Relaxed structures: P4/nmm SnO(001) on I-4 Cu2ZnSnS4(001)

4 cells of SnO(001) on 2 of Cu2ZnSnS4(001), with [010] along [110]; the film is strained by +0.5% and +0.5% in the plane and +0.2% along its normal. The learned potential PET-MAD placed the film on the substrate, for up to three pairs of terminations. DFT then relaxed up to 6 Å on each side of the interface, with the rest of the substrate held and the rest of the film rigid, and the same atoms of each slab alone.

The interface (20 Cu, 40 O, 40 S, 50 Sn and 10 Zn atoms), relaxed in r2SCAN+rVV10:
160
Lattice="5.3958 5.3958 0 -5.3958 5.3958 0 0 0 64" pbc="T T F"
Cu 2.668 2.717 7.238
Zn 0.033 10.752 7.411
S -1.291 3.991 7.798
S 1.276 6.786 7.794
S 1.306 1.464 8.194
S -1.312 9.31 8.19
Cu -0.228 2.874 9.411
Sn -2.445 5.202 9.386
Sn 2.458 5.595 9.376
Cu 0.237 7.917 9.408
S -1.304 1.371 10.782
S 1.247 4.002 10.78
S -1.238 6.794 10.786
S 1.303 9.428 10.778
Zn -2.701 2.701 12.088
Zn 2.698 2.699 12.059
Cu 0.001 5.392 12.102
Cu 5.391 5.397 12.071
S -1.393 4.125 13.379
S 4.003 4.125 13.379
S -4.003 6.666 13.379
S 1.393 6.666 13.379
Sn 0 2.698 14.771
Cu -2.698 5.396 14.771
Cu 2.698 5.396 14.771
Sn 0 8.094 14.771
S -3.968 4.091 16.163
S 1.427 4.091 16.163
S -1.427 6.701 16.163
S 3.968 6.701 16.163
Zn 0 0 17.463
Cu -2.698 2.698 17.463
Cu 2.698 2.698 17.463
Zn 0 5.396 17.463
S 1.305 1.427 18.763
S -1.305 3.968 18.763
S 1.305 6.823 18.763
S -1.305 9.364 18.763
Cu 0 2.698 20.155
Sn -2.698 5.396 20.155
Sn 2.698 5.396 20.155
Cu 0 8.094 20.155
S -1.27 1.393 21.548
S 1.27 4.003 21.548
S -1.27 6.789 21.548
S 1.27 9.399 21.548
Cu 0 0 22.848
Zn -2.698 2.698 22.848
Zn 2.698 2.698 22.848
Cu 0 5.396 22.848
S -1.393 4.125 24.148
S 4.003 4.125 24.148
S -4.003 6.666 24.148
S 1.393 6.666 24.148
Sn 0 2.698 25.54
Cu -2.698 5.396 25.54
Cu 2.698 5.396 25.54
Sn 0 8.094 25.54
S -3.968 4.091 26.932
S 1.427 4.091 26.932
S -1.427 6.701 26.932
S 3.968 6.701 26.932
Cu 2.692 2.695 28.221
Zn 0 5.392 28.249
Zn 5.379 5.378 28.237
Cu 2.697 8.092 28.252
S 1.232 1.494 29.501
S -1.263 9.285 29.528
S -1.351 4.009 29.567
S 1.342 6.786 29.562
Sn 2.701 5.27 30.93
Sn -2.756 5.515 30.915
Cu -0.08 2.735 31.002
Cu -0.005 7.966 30.999
S -1.123 1.138 32.31
S 1.27 9.419 32.278
S 1.356 3.884 32.397
S -1.512 6.964 32.415
Cu 0.086 5.585 32.776
Zn -2.297 2.916 32.905
Sn -4.124 6.63 34.973
Sn -1.409 9.331 34.969
Sn 1.29 6.659 35.063
Sn -1.417 3.911 35.183
O -0.078 5.268 36.136
O -0.086 2.6 36.224
O -2.752 5.263 36.157
O 2.612 5.304 36.151
O -2.765 7.981 36.183
O -0.048 7.958 36.208
O -0.065 10.679 36.183
O 2.634 7.986 36.291
Sn 1.317 3.926 37.316
Sn 3.988 6.588 37.35
Sn -1.435 6.654 37.313
Sn 1.246 9.345 37.35
Sn -1.419 3.931 39.826
Sn -4.117 6.629 39.826
Sn 1.278 6.629 39.826
Sn -1.419 9.327 39.826
O -0.071 2.581 40.974
O -2.769 5.279 40.974
O -0.072 5.28 40.973
O 2.627 5.279 40.974
O -2.77 7.978 40.973
O -0.071 7.977 40.974
O 2.626 7.978 40.973
O -0.072 10.676 40.973
Sn 1.278 3.932 42.12
Sn -1.42 6.63 42.12
Sn 3.976 6.63 42.12
Sn 1.278 9.328 42.12
Sn -1.419 3.931 44.608
Sn -4.117 6.629 44.608
Sn 1.278 6.629 44.608
Sn -1.419 9.327 44.608
O -0.071 2.581 45.755
O -2.769 5.279 45.755
O -0.072 5.28 45.755
O 2.627 5.279 45.755
O -2.77 7.978 45.755
O -0.071 7.977 45.755
O 2.626 7.978 45.755
O -0.072 10.676 45.755
Sn 1.278 3.932 46.901
Sn -1.42 6.63 46.901
Sn 3.976 6.63 46.901
Sn 1.278 9.328 46.901
Sn -1.419 3.931 49.389
Sn -4.117 6.629 49.389
Sn 1.278 6.629 49.389
Sn -1.419 9.327 49.389
O -0.071 2.581 50.537
O -2.769 5.279 50.537
O -0.072 5.28 50.536
O 2.627 5.279 50.537
O -2.77 7.978 50.536
O -0.071 7.977 50.537
O 2.626 7.978 50.536
O -0.072 10.676 50.536
Sn 1.278 3.932 51.683
Sn -1.42 6.63 51.683
Sn 3.976 6.63 51.683
Sn 1.278 9.328 51.683
Sn -1.417 3.941 54.275
Sn -4.115 6.638 54.275
Sn 1.281 6.638 54.275
Sn -1.417 9.336 54.275
O -0.07 2.591 55.424
O -2.768 5.289 55.424
O -0.068 5.287 55.422
O 2.628 5.289 55.424
O -2.766 7.985 55.422
O -0.07 7.987 55.424
O 2.63 7.985 55.422
O -0.068 10.683 55.422
Sn 1.283 3.939 56.578
Sn -1.415 6.637 56.578
Sn 3.981 6.637 56.578
Sn 1.283 9.335 56.578

The strained slab of P4/nmm SnO(001) alone (40 O and 40 Sn atoms), relaxed in r2SCAN+rVV10:
80
Lattice="5.3958 5.3958 0 -5.3958 5.3958 0 0 0 35.84" pbc="T T F"
Sn -1.445 3.897 7.098
Sn -4.143 6.595 7.097
Sn 1.252 6.595 7.096
Sn -1.445 9.293 7.098
O -0.098 2.547 8.253
O -2.796 5.245 8.253
O -0.098 5.246 8.252
O 2.6 5.246 8.252
O -2.794 7.944 8.252
O -0.098 7.944 8.252
O 2.6 7.943 8.252
O -0.098 10.64 8.252
Sn 1.253 3.897 9.399
Sn -1.445 6.595 9.4
Sn 3.951 6.594 9.4
Sn 1.252 9.292 9.401
Sn -1.449 3.889 11.992
Sn -4.147 6.587 11.992
Sn 1.249 6.587 11.992
Sn -1.449 9.284 11.992
O -0.1 2.539 13.14
O -2.798 5.237 13.14
O -0.101 5.238 13.139
O 2.597 5.237 13.14
O -2.799 7.936 13.139
O -0.1 7.934 13.14
O 2.596 7.936 13.139
O -0.101 10.634 13.139
Sn 1.248 3.889 14.286
Sn -1.449 6.587 14.286
Sn 3.946 6.587 14.286
Sn 1.249 9.285 14.286
Sn -1.449 3.889 16.774
Sn -4.147 6.587 16.774
Sn 1.249 6.587 16.774
Sn -1.449 9.284 16.774
O -0.1 2.539 17.921
O -2.798 5.237 17.921
O -0.101 5.238 17.921
O 2.597 5.237 17.921
O -2.799 7.936 17.921
O -0.1 7.934 17.921
O 2.596 7.936 17.921
O -0.101 10.634 17.921
Sn 1.248 3.889 19.067
Sn -1.449 6.587 19.067
Sn 3.946 6.587 19.067
Sn 1.249 9.285 19.067
Sn -1.449 3.889 21.555
Sn -4.147 6.587 21.555
Sn 1.249 6.587 21.555
Sn -1.449 9.284 21.555
O -0.1 2.539 22.703
O -2.798 5.237 22.703
O -0.101 5.238 22.702
O 2.597 5.237 22.703
O -2.799 7.936 22.702
O -0.1 7.934 22.703
O 2.596 7.936 22.702
O -0.101 10.634 22.702
Sn 1.248 3.889 23.849
Sn -1.449 6.587 23.849
Sn 3.946 6.587 23.849
Sn 1.249 9.285 23.849
Sn -1.447 3.898 26.441
Sn -4.144 6.596 26.441
Sn 1.251 6.596 26.441
Sn -1.447 9.294 26.441
O -0.1 2.549 27.59
O -2.797 5.247 27.59
O -0.098 5.245 27.588
O 2.598 5.247 27.59
O -2.795 7.943 27.588
O -0.1 7.945 27.59
O 2.6 7.943 27.588
O -0.098 10.641 27.588
Sn 1.253 3.897 28.744
Sn -1.445 6.595 28.744
Sn 3.951 6.595 28.744
Sn 1.253 9.293 28.744

The interface (20 Cu, 40 O, 40 S, 50 Sn and 10 Zn atoms), relaxed in r2SCAN+rVV10:
160
Lattice="5.3958 5.3958 0 -5.3958 5.3958 0 0 0 64" pbc="T T F"
Sn -2.011 4.812 7.129
Cu -0.123 2.827 8.048
S 1.45 4.235 8.247
S 3.944 6.588 8.248
S -4.053 4.078 8.348
S -1.204 6.821 8.33
Zn 2.673 2.724 9.419
Cu 0.039 0.102 9.519
Zn 2.616 7.963 9.504
Cu -0.026 5.345 9.581
S -1.45 4.073 10.934
S 4.023 4.155 10.864
S -3.949 6.685 10.919
S 1.371 6.588 10.954
Sn -0.009 8.102 12.244
Sn 0.007 2.693 12.261
Cu -2.689 5.389 12.303
Cu 2.738 5.356 12.297
S -3.968 4.091 13.695
S 1.427 4.091 13.695
S -1.427 6.701 13.695
S 3.968 6.701 13.695
Zn 0 0 14.995
Cu -2.698 2.698 14.995
Cu 2.698 2.698 14.995
Zn 0 5.396 14.995
S 1.305 1.427 16.294
S -1.305 3.968 16.294
S 1.305 6.823 16.294
S -1.305 9.364 16.294
Cu 0 2.698 17.687
Sn -2.698 5.396 17.687
Sn 2.698 5.396 17.687
Cu 0 8.094 17.687
S -1.27 1.393 19.079
S 1.27 4.003 19.079
S -1.27 6.789 19.079
S 1.27 9.399 19.079
Cu 0 0 20.379
Zn -2.698 2.698 20.379
Zn 2.698 2.698 20.379
Cu 0 5.396 20.379
S -1.393 4.125 21.679
S 4.003 4.125 21.679
S -4.003 6.666 21.679
S 1.393 6.666 21.679
Sn 0 2.698 23.071
Cu -2.698 5.396 23.071
Cu 2.698 5.396 23.071
Sn 0 8.094 23.071
S -3.968 4.091 24.464
S 1.427 4.091 24.464
S -1.427 6.701 24.464
S 3.968 6.701 24.464
Zn 0 0 25.764
Cu -2.698 2.698 25.764
Cu 2.698 2.698 25.764
Zn 0 5.396 25.764
S 1.305 1.427 27.063
S -1.305 3.968 27.063
S 1.305 6.823 27.063
S -1.305 9.364 27.063
Sn 2.705 5.405 28.425
Cu -0.003 8.092 28.399
Cu -0.029 2.668 28.492
Sn -2.693 5.397 28.505
S 1.31 4.032 29.828
S -1.191 6.831 29.835
S 1.195 9.354 29.831
S -1.342 1.35 29.904
Zn 2.916 2.923 31.118
Cu 0.26 5.596 31.177
Zn 2.417 7.904 31.198
Cu -0.2 10.555 31.213
S -1.436 4.154 31.998
S -3.967 6.644 32.005
S 4.004 4.046 32.822
S 1.383 6.664 32.861
Sn 0.064 2.771 33.217
Cu -2.599 5.498 33.325
Sn -0.814 7.266 34.061
Sn -3.79 4.314 35.187
Sn -1.275 1.435 35.301
Sn 1.354 4.071 35.357
O 0.117 8.227 35.847
O 2.768 5.469 36.126
O 0.03 0.099 36.224
O -2.616 2.735 36.218
O 2.633 2.825 36.345
O 0.122 5.349 36.365
O 0 2.716 36.458
O -2.788 5.312 36.709
Sn 1.281 6.887 37.265
Sn -1.226 9.383 37.257
Sn -1.272 4.17 37.573
Sn -3.936 6.832 37.566
Sn -1.302 1.407 40.003
Sn -4 4.105 40.003
Sn 1.395 4.105 40.003
Sn -1.302 6.803 40.003
O 0.045 2.757 41.149
O -2.653 5.455 41.149
O 2.743 5.455 41.149
O 0.045 8.152 41.149
O 0.046 0.057 41.15
O -2.652 2.755 41.15
O 2.744 2.755 41.15
O 0.046 5.453 41.15
Sn 1.395 1.408 42.296
Sn -1.303 4.106 42.296
Sn 4.093 4.106 42.296
Sn 1.395 6.804 42.296
Sn -1.302 1.407 44.784
Sn -4 4.105 44.784
Sn 1.395 4.105 44.784
Sn -1.302 6.803 44.784
O 0.046 0.057 45.932
O -2.652 2.755 45.932
O 0.045 2.757 45.931
O 2.744 2.755 45.932
O -2.653 5.455 45.931
O 0.046 5.453 45.932
O 2.743 5.455 45.931
O 0.045 8.152 45.931
Sn 1.395 1.408 47.078
Sn -1.303 4.106 47.078
Sn 4.093 4.106 47.078
Sn 1.395 6.804 47.078
Sn -1.302 1.407 49.566
Sn -4 4.105 49.566
Sn 1.395 4.105 49.566
Sn -1.302 6.803 49.566
O 0.046 0.057 50.713
O -2.652 2.755 50.713
O 0.045 2.757 50.713
O 2.744 2.755 50.713
O -2.653 5.455 50.713
O 0.046 5.453 50.713
O 2.743 5.455 50.713
O 0.045 8.152 50.713
Sn 1.395 1.408 51.859
Sn -1.303 4.106 51.859
Sn 4.093 4.106 51.859
Sn 1.395 6.804 51.859
Sn -1.3 1.417 54.451
Sn -3.998 4.115 54.451
Sn 1.398 4.115 54.451
Sn -1.3 6.813 54.451
O 0.047 0.068 55.6
O -2.651 2.766 55.6
O 0.049 2.764 55.598
O 2.745 2.766 55.6
O -2.649 5.462 55.598
O 0.047 5.464 55.6
O 2.747 5.462 55.598
O 0.049 8.159 55.598
Sn 1.4 1.416 56.754
Sn -1.298 4.113 56.754
Sn 4.098 4.113 56.754
Sn 1.4 6.811 56.754
